Relaxed crystal structures

RbMnCl3 (Imma), relaxed in r2SCAN+U:
{"group": "Imma", "cell": {"a": 13.13, "b": 6.219, "c": 8.26}, "sites": [["Mn", "4a", 0, 0, 0], ["Rb", "4c", 0.25, 0.25, 0.25], ["Cl", "4e", 0, 0.25, 0.2427], ["Cl", "8i", 0.1354, 0.25, -0.1173]]}

KMnCl3 (Imma), relaxed in r2SCAN+U:
{"group": "Imma", "cell": {"a": 12.622, "b": 6.2, "c": 8.123}, "sites": [["Mn", "4a", 0, 0, 0], ["K", "4c", 0.25, 0.25, 0.25], ["Cl", "4e", 0, 0.25, 0.2499], ["Cl", "8i", 0.1411, 0.25, -0.1142]]}

KMnCl3 (P6322), relaxed in r2SCAN+U:
{"group": "P6_322", "cell": {"a": 7.346, "c": 6.428}, "sites": [["Mn", "2b", 0, 0, 0.25], ["K", "2c", "1/3", "2/3", 0.25], ["Cl", "6g", 0.2706, 0, 0]]}

RbMnCl3 (P6322), relaxed in r2SCAN+U:
{"group": "P6_322", "cell": {"a": 7.661, "c": 6.45}, "sites": [["Mn", "2b", 0, 0, 0.25], ["Rb", "2c", "1/3", "2/3", 0.25], ["Cl", "6g", 0.2592, 0, 0]]}

K2MnCl4 (I212121), relaxed in r2SCAN+U:
{"group": "I2_12_12_1", "cell": {"a": 14.54, "b": 10.81, "c": 6.439}, "sites": [["Mn", "4b", 0.25, 0.0011, 0], ["K", "4b", 0.25, 0.6222, 0], ["K", "4c", 0, 0.25, 1.0851], ["Cl", "4a", 0.3864, 0, 0.25], ["Cl", "4a", 0.8987, 0, 0.25], ["Cl", "8d", 0.1839, 0.1593, 0.2497]]}
